Relaxed surfaces of Li2HfTeO6 (R3)

Miller indices refer to the conventional cell with roughly a = 5.2 Å, c = 13.8 Å. A slab's termination, or an adsorbate's site, needn't be the most stable one. Unless it was free, the lattice is the bulk crystal's, which may come from another functional.

A (01-15) slab (5 Hf, 10 Li, 30 O and 5 Te atoms), relaxed in r2SCAN+rVV10 with the first 18 atoms held:
50
Lattice="5.135 0 0 2.5675 8.7206 0 0 0 26.4862" pbc="T T F"
O 4.092 0.438 11.228
O 5.798 4.213 11.487
O 4.296 8.149 11.854
Li 2.567 4.482 11.956
Te 2.567 1.136 12.187
O 3.504 2.787 12.371
O 7.017 6.614 12.805
O 0.968 1.812 12.976
Li 5.135 7.018 13.234
Hf 5.135 3.636 13.404
O 4.092 5.379 13.571
O 3.23 0.433 13.83
O 1.728 4.37 14.197
Li 5.135 0.702 14.3
Te 2.567 6.078 14.53
O 3.504 7.728 14.714
O 4.449 2.835 15.149
O 6.103 6.753 15.319
Te 0.113 0.121 7.557
O 1.089 1.691 7.576
O 3.579 0.702 8.178
O 4.417 5.401 8.159
Li 2.694 5.777 8.769
Hf 2.577 2.481 8.861
O 1.633 4.199 8.923
O 3.288 8.017 9.117
O 4.314 3.12 9.579
Li 5.188 8.173 9.652
Te 5.143 4.898 9.771
O 6.164 6.552 9.958
O 1.843 1.659 10.45
O 3.575 5.619 10.676
Li 5.118 2.107 10.997
Hf 2.567 7.38 11.123
Li 2.571 2.702 14.903
O 1.503 1.578 15.944
Hf 5.077 8.413 15.924
O 3.289 5.431 16.141
O 4.255 0.565 16.522
Te 5.081 2.242 16.935
O 5.802 3.999 17.273
O 3.41 2.856 17.741
Hf 2.484 4.636 17.701
O 4.609 8.019 17.739
Li 2.74 8.282 18.103
Li 2.36 1.193 18.368
O 0.536 1.542 18.538
O 1.981 6.442 18.658
Li 4.984 6.568 18.784
O 3.16 5.718 19.283

A (01-15) slab (10 Hf, 20 Li, 60 O and 10 Te atoms), relaxed in r2SCAN+rVV10 with the first 38 atoms held:
100
Lattice="9.0907 0 0 -2.9005 9.8518 0 0 0 26.819" pbc="T T F"
Li 7.122 4.773 11.223
Li 5.671 9.699 11.223
Hf 3.877 3.818 11.394
Hf 2.426 8.744 11.394
O 6.705 0.384 11.561
O 5.255 5.31 11.561
O 0.267 4.741 11.82
O -1.183 9.666 11.82
O 5.069 2.367 12.187
O 3.619 7.293 12.187
Li 1.063 2.989 12.289
Li -0.387 7.915 12.289
Te 6.944 2.045 12.519
Te 5.494 6.97 12.519
O -0.298 1.613 12.704
O -1.748 6.538 12.704
O 2.915 4.249 13.138
O 1.465 9.175 13.138
O 7.141 3.769 13.309
O 5.69 8.695 13.309
Li 4.221 1.243 13.567
Li 2.771 6.169 13.567
Hf 0.976 0.287 13.737
Hf -0.474 5.213 13.737
O 2.354 1.78 13.904
O 0.904 6.706 13.904
O 6.457 1.21 14.163
O 5.007 6.136 14.163
O 0.718 3.763 14.53
O -0.732 8.689 14.53
Li 5.803 4.385 14.632
Li 4.353 9.311 14.632
Te 2.594 3.44 14.863
Te 1.143 8.366 14.863
O 4.442 3.008 15.047
O 2.991 7.934 15.047
O 0.015 0.719 15.481
O -1.436 5.645 15.481
O 3.401 4.577 7.517
O 7.293 3.651 7.825
Te 5.213 4.12 7.787
Li -0.419 5.005 7.849
Te 3.793 9.127 7.828
O 5.57 8.66 7.961
O 5.679 5.904 8.171
O 2.549 1.46 8.483
O 1.011 6.315 8.456
O 6.73 0.989 8.575
Li 2.385 3.319 8.635
Li 2.978 6.094 8.617
Li 0.858 8.157 9.077
Hf 8.19 2.412 9.184
O 0.517 3.842 9.194
Hf 6.711 7.375 9.188
O -0.939 8.732 9.225
O 3.068 8.194 9.276
O 4.867 3.376 9.49
O -1.161 5.862 9.828
O 0.274 0.948 9.867
Li 5.265 1.545 9.902
Te 2.195 0.654 10.098
Te 0.757 5.559 10.175
O 4.059 0.117 10.297
O 2.598 5.099 10.292
O 7.286 2.898 10.813
O 5.812 7.842 10.815
O 2.453 2.338 11.016
O 0.961 7.287 10.969
Li 6.89 7.377 15.115
Li -0.624 2.469 15.15
O 4.219 0.204 15.662
O 2.719 5.13 15.684
Hf 4.056 6.615 16.246
O 5.572 8.129 16.234
Hf 5.612 1.684 16.269
O 7.131 3.144 16.261
O 2.1 2.578 16.469
O 0.806 7.468 16.49
O 5.338 5.101 16.599
O 6.945 0.316 17
Li 2.973 0.884 17.059
Te 7.073 4.796 17.232
Te 5.92 9.761 17.273
O -1.26 9.285 17.461
O -0.128 4.854 17.693
O 4.502 1.84 17.793
Hf 1.106 3.313 18.01
Hf -0.348 7.576 18.013
O 0.142 1.576 18.135
O 7.059 6.532 18.126
O 3.623 6.977 18.098
Li 3.5 8.887 18.491
Li 4.426 3.419 18.759
O 6.432 3.982 18.767
Li 5.399 7.131 18.84
O 5.447 8.965 18.878
O 2.492 3.985 19.087
Li 2.575 5.854 19.145
O 0.957 8.418 19.43
O 0.962 7.027 19.551

A (01-12) slab (3 Hf, 6 Li, 18 O and 3 Te atoms), relaxed in r2SCAN+rVV10 with the first 14 atoms held:
30
Lattice="5.135 0 0 0 5.4686 0 0 0 26.3571" pbc="T T F"
O 3.23 3.087 11.075
O 4.449 0.353 11.237
Li 0 3.531 11.383
Li 2.567 0.901 11.451
O 0.936 2.177 12.484
O 1.525 5.033 12.459
Te 0 0.607 13.025
Hf 2.567 3.387 13.054
O 3.536 1.555 13.449
O 4.296 4.39 13.456
O 0.663 0.676 14.812
O 1.882 3.411 14.974
Li 2.567 1.12 15.12
Li 0 3.959 15.188
O 1.776 2.9 7.523
Li 5.087 3.158 7.68
O 4.13 1.906 8.721
O 3.758 4.465 8.7
Te 2.57 3.001 9.169
Hf 0.011 0.321 9.399
O 1.707 1.365 9.788
O 1.116 4.099 9.814
O 3.979 2.562 16.235
O 3.434 5.284 16.218
Hf 5.115 0.943 16.603
Te 2.512 3.686 16.834
O 0.9 4.704 17.22
O 1.399 2.157 17.353
Li 5.106 3.546 18.391
O 3.279 3.821 18.494

A (11-23) slab (5 Hf, 10 Li, 30 O and 5 Te atoms), relaxed in r2SCAN+rVV10 with the first 17 atoms held:
50
Lattice="5.4686 0 0 2.4108 8.561 0 0 0 25.9113" pbc="T T F"
Hf 2.74 6.928 10.888
O 4.588 0.084 11.087
O 5.497 3.255 11.059
Li 3.312 3.687 11.687
Te 3.018 0.69 11.983
O 1.332 1.257 12.737
Li 5.942 6.027 12.747
O 2.764 6.708 12.914
O 1.976 4.185 13.049
O 3.966 1.944 13.062
Hf 5.797 2.987 13.13
O 4.588 4.704 13.329
O 5.497 7.875 13.301
Li 3.312 8.307 13.929
Te 3.018 5.31 14.224
Li 3.531 2.086 14.988
O 6.801 5.877 14.978
Te 5.36 0.066 7.551
O 3.622 0.624 7.992
Li 3.132 5.364 8.419
O 5.066 5.945 8.392
O 0.895 1.293 8.501
O 4.327 3.421 8.538
O 2.356 7.191 8.719
Hf 2.705 2.367 8.802
O 1.572 4.02 8.755
Li 5.634 7.457 9.401
Te 5.421 4.626 9.664
O 3.7 5.183 10.462
Li 0.496 1.375 10.695
O 2.758 2.136 10.687
O 6.389 5.896 10.742
O 4.35 8.208 10.696
O 5.747 2.794 15.133
O 5.021 0.283 15.247
O 4.013 6.495 15.279
O 2.152 0.833 15.51
O 3.135 3.894 15.502
Hf 5.792 7.634 15.542
Li 5.923 4.545 16.243
Te 0.588 1.359 16.482
O 4.316 1.87 17.239
Hf 3.249 3.524 17.435
O 5.814 7.398 17.388
O 1.396 2.785 17.5
O 0.711 0.11 17.83
Li 4.068 7.069 17.877
O 4.881 4.585 18.029
Li 4.37 0.043 18.292
O 3.569 5.298 18.289

A (2-1-16) slab (6 Hf, 12 Li, 36 O and 6 Te atoms), relaxed in r2SCAN+rVV10 with the first 20 atoms held:
60
Lattice="7.5016 0 0 -3.515 8.17 0 0 0 24.4281" pbc="T T F"
O 3.99 3.31 10.924
O 5.272 0.846 11.107
O 3.082 5.995 11.128
Hf -0.232 1.514 11.207
Te 3.486 1.5 11.247
O 0.255 5.048 11.433
O 1.682 2.113 11.569
Li 1.943 4.063 11.699
O -0.684 7.902 11.672
Li 5.617 4.03 11.792
O 3.99 8.151 12.636
O -0.904 2.666 12.84
O -2.23 5.687 12.819
Hf -0.232 6.355 12.919
Te 3.486 6.341 12.959
O 3.77 1.719 13.146
O 1.682 6.954 13.281
Li 5.458 0.734 13.411
O 2.831 4.573 13.384
Li 1.631 0.702 13.504
O 0.175 1.664 7.221
O -1.694 7.752 7.334
Li 5.996 2.892 7.514
O 5.561 0.235 7.585
Li 1.309 3.183 7.645
O -0.273 4.406 7.708
Te 3.966 8.122 7.843
O 4.175 3.295 7.899
O 3.6 6.307 7.95
Hf 0.123 8.114 8.064
Hf 3.795 4.561 9.194
O 0.497 6.635 9.241
O 3.077 1.151 9.432
O 1.757 4.201 9.364
Te -0.069 4.768 9.498
O 0.203 0.168 9.699
O -1.859 5.372 9.841
O -0.664 3.015 10.007
Li 1.888 7.197 10.437
Li -2.202 7.033 10.62
O -0.062 4.836 14.379
O 1.248 2.272 14.505
O -0.976 7.508 14.575
Te -0.506 2.997 14.689
Hf 3.18 3.148 14.73
Li -1.979 5.533 14.933
O 3.837 6.56 14.866
O 6.289 1.165 15.051
O 5.184 3.623 15.088
Hf 3.12 7.815 16.133
O 2.561 4.047 16.299
Li 0.895 5.009 16.293
Te -0.717 7.733 16.401
O 3.175 1.374 16.482
O -0.208 3.215 16.546
O 1.203 7.296 16.637
Li 1.537 2.487 16.865
O -1.076 5.984 16.879
O 0.927 0.032 16.952
Li 5.703 4.129 16.961
